Relaxed point defects in YBiAl2O6 (P21/m)

Each is one defect in a periodic cell, named by the atoms that it adds and removes. Nearby atoms may have rearranged, and its site needn't be the most stable one. Unless it was free, the lattice is the bulk crystal's, which may come from another functional.

One interstitial Na atom (Al16Bi8NaO48Y8, charge +1), loosely relaxed in r2SCAN:
81
Lattice="-0.0419 0 10.5381 5.3276 -7.4606 5.2664 5.3276 7.4606 5.2664" pbc="T T T"
O 1.396 0.114 3.841
O 4.202 3.348 4.21
O 2.735 -1.868 4.952
Al 2.695 -3.774 5.249
Al 2.695 0.039 5.249
Y 5.047 -1.867 5.288
Al 2.628 3.691 5.271
Y 5.043 5.594 5.402
O 2.431 1.832 5.592
O 6.396 -3.419 6.355
O 0.984 -0.362 6.413
O 6.396 -0.317 6.356
O 3.781 3.952 6.723
O 3.771 -3.462 6.752
O 3.77 -0.274 6.751
O 5.29 -5.598 7.453
O 5.29 1.862 7.453
Al 5.316 -7.412 7.811
Bi 2.357 -1.866 7.841
Al 5.317 3.676 7.811
Al 5.261 -3.769 7.879
Al 5.259 0.034 7.879
Bi 2.831 1.905 7.946
O 5.251 5.592 7.949
Bi 7.537 -1.866 7.98
O 5.335 -1.868 8.318
O 6.806 -3.97 9.023
O 6.806 0.234 9.022
O 1.478 0.317 9.045
O 6.722 3.61 9.108
O 4.184 -4.084 9.397
O 4.184 0.348 9.398
O 4.184 3.438 9.388
O 9.529 0.378 9.476
Y 5.83 5.593 9.97
O 2.792 -1.868 10.196
O 8.069 -1.868 10.185
Y 5.48 -5.652 10.523
Al 2.652 0.024 10.48
Al 7.955 0.033 10.538
Y 5.479 1.917 10.523
Y 5.127 -1.868 10.596
Al 2.669 3.759 10.556
O 2.53 1.871 10.87
O 7.758 1.893 10.859
O 1.121 -0.282 11.608
O 6.436 -0.306 11.649
O 6.437 -3.431 11.65
O 6.312 4.088 11.679
Na 4.439 5.593 11.842
O 3.847 -3.44 11.955
O 3.847 -0.296 11.956
O 9.109 -0.227 11.989
O 3.671 3.745 12.181
O 5.257 -5.554 12.803
O 5.258 1.818 12.803
Bi 2.533 -1.867 12.879
Al 5.319 -3.711 13.173
Bi 7.833 -1.865 13.175
Al 5.319 -0.024 13.173
Bi 8.158 1.816 13.213
Bi 2.837 1.922 13.175
Al 5.288 -7.395 13.265
Al 5.288 3.659 13.264
O 5.334 -1.868 13.564
O 5.334 5.593 13.725
O 6.819 -3.968 14.335
O 6.82 0.233 14.336
O 6.806 3.408 14.311
O 4.183 -3.986 14.712
O 4.184 0.251 14.711
O 9.514 0.288 14.656
O 8.236 -1.868 15.541
Y 5.563 -5.536 15.742
Y 5.563 1.799 15.741
Al 7.98 3.701 15.746
Al 7.997 -0.033 15.822
O 7.858 1.854 16.137
O 6.449 4.006 16.874
O 8.997 -0.021 17.448
Bi 8.164 1.804 18.442

One interstitial Na atom (Al16Bi8NaO48Y8, charge -1), loosely relaxed in r2SCAN:
81
Lattice="-0.0419 0 10.5381 5.3276 -7.4606 5.2664 5.3276 7.4606 5.2664" pbc="T T T"
Bi 2.464 -1.933 2.526
O 1.452 0.205 3.774
O 4.205 -3.995 4.178
O 2.785 -1.867 4.905
Y 5.015 5.59 5.235
Al 2.669 -0.012 5.265
Al 2.617 3.674 5.272
Y 5.13 -1.923 5.375
O 2.491 1.835 5.547
O 1.233 -0.324 6.419
O 3.888 3.97 6.631
O 3.855 -3.479 6.697
O 3.862 -0.266 6.669
O 5.271 -5.617 7.419
O 5.374 1.867 7.481
Bi 2.528 -1.886 7.808
Al 0.056 0.012 7.85
Al 5.327 -3.746 7.871
Bi 7.937 -0.756 7.863
Al 5.177 0.023 7.918
Al 5.275 3.737 7.872
Na 8.005 -3.244 7.965
Bi 2.751 1.895 7.958
O 5.251 -1.856 8.205
O 5.29 5.598 8.264
O 1.405 0.333 9.072
O 6.577 -4.027 9.245
O 4.017 3.362 9.236
O 4.092 -4.073 9.317
O 4.013 0.398 9.327
O 6.55 3.579 9.274
O 6.444 0.157 9.368
O 9.543 0.183 9.453
O 8.001 -1.892 10.215
O 2.82 -1.837 10.152
Y 5.317 -1.925 10.441
Y 5.448 -5.641 10.48
Al 2.671 -3.67 10.484
Al 2.603 -0.029 10.489
Y 5.365 1.946 10.504
Al 7.973 3.717 10.524
Y 5.222 5.51 10.545
Al 7.895 0.009 10.64
O 7.791 1.85 10.821
O 2.516 1.829 10.893
O 1.091 -0.36 11.633
O 4.07 3.887 11.734
O 6.512 -3.447 11.768
O 6.465 -0.412 11.791
O 6.589 4.053 11.781
O 3.961 -3.312 11.868
O 9.143 -0.297 11.966
O 3.772 -0.234 12.053
O 5.159 -5.581 12.765
O 5.266 1.821 12.765
Bi 7.828 -1.923 13.077
Al 10.62 -0.015 13.097
Al 5.339 3.717 13.148
Al 5.284 -3.696 13.188
Al 5.36 -0.051 13.211
Bi 2.873 1.558 13.178
Bi 8.169 1.917 13.182
O 5.352 5.602 13.537
O 5.382 -1.867 13.681
O 6.796 0.35 14.334
O 6.736 -4.072 14.365
O 6.74 3.44 14.389
O 9.458 0.399 14.501
O 4.128 3.426 14.623
O 4.154 0.325 14.657
O 8.119 -1.863 15.411
Al 8.036 -0.001 15.635
Y 5.506 -5.586 15.734
Y 5.538 1.872 15.742
Al 7.961 -3.716 15.787
O 7.908 1.891 16.141
O 6.38 -0.237 16.806
O 6.44 -3.496 16.911
O 9.463 -0.242 16.905
O 6.462 4.072 16.932
Bi 8.033 2.08 18.355

One interstitial Na atom (Al16Bi8NaO48Y8, atomic moments summing to 0.9 μB), loosely relaxed in r2SCAN:
81
Lattice="-0.0419 0 10.5381 5.3276 -7.4606 5.2664 5.3276 7.4606 5.2664" pbc="T T T"
Bi 2.411 -1.933 2.57
O 1.463 0.195 3.778
O 4.192 -4.045 4.15
O 2.806 -1.877 4.888
Y 5.013 5.59 5.241
Al 2.662 -3.738 5.261
Al 2.668 -0.02 5.284
Y 5.148 -1.903 5.375
O 2.496 1.834 5.602
O 1.207 -0.346 6.405
O 3.856 -3.446 6.711
O 3.848 -0.308 6.699
O 3.834 4.021 6.659
O 5.251 -5.612 7.431
O 5.258 1.875 7.435
Bi 2.484 -1.889 7.818
Al 5.326 -3.739 7.887
Bi 7.914 -0.946 7.886
Al 0.055 0.022 7.853
Al 5.202 0.042 7.904
Al 5.275 3.728 7.851
Na 7.984 -3.385 7.955
Bi 2.793 1.889 7.953
O 5.349 -1.838 8.236
O 5.32 5.591 8.269
O 1.424 0.298 9.067
O 6.697 3.507 9.127
O 6.599 0.304 9.215
O 6.574 -4.057 9.263
O 4.098 -4.042 9.344
O 4.082 3.392 9.267
O 4.096 0.354 9.38
O 7.998 -1.863 10.165
O 2.83 -1.849 10.185
Y 5.466 -5.634 10.477
Al 7.927 -3.777 10.544
Al 2.643 -3.684 10.495
Y 5.234 -1.94 10.457
Al 2.619 -0.032 10.486
Y 5.414 1.956 10.51
Al 2.646 3.746 10.518
Al 7.904 0.033 10.618
Y 5.151 5.551 10.552
O 2.533 1.831 10.873
O 7.808 1.867 10.874
O 1.084 -0.328 11.631
O 6.42 -0.373 11.711
O 4.049 3.915 11.75
O 6.551 4.062 11.712
O 6.482 -3.403 11.755
O 9.142 -0.302 11.947
O 3.87 -3.418 11.957
O 3.76 -0.238 12.072
O 5.231 -5.579 12.764
O 5.261 1.831 12.77
Bi 7.797 -1.898 13.093
Al 10.609 -0.012 13.098
Al 5.32 3.726 13.135
Al 5.305 -3.7 13.193
Al 5.359 -0.048 13.194
Bi 2.877 1.51 13.173
Bi 8.179 1.917 13.19
O 5.315 5.613 13.529
O 5.365 -1.866 13.662
O 6.793 0.326 14.321
O 6.749 3.473 14.346
O 6.768 -4.038 14.355
O 9.472 0.362 14.531
O 4.151 0.319 14.67
O 4.131 3.442 14.651
O 8.098 -1.846 15.434
Y 5.537 -5.591 15.746
Al 8.014 0.027 15.658
Y 5.529 1.895 15.72
O 7.883 1.897 16.122
O 6.428 -3.505 16.903
O 6.408 -0.212 16.859
O 6.43 4.044 16.914
O 9.395 -0.191 16.974
Bi 8.136 2.045 18.396
O 9.442 0.244 19.911
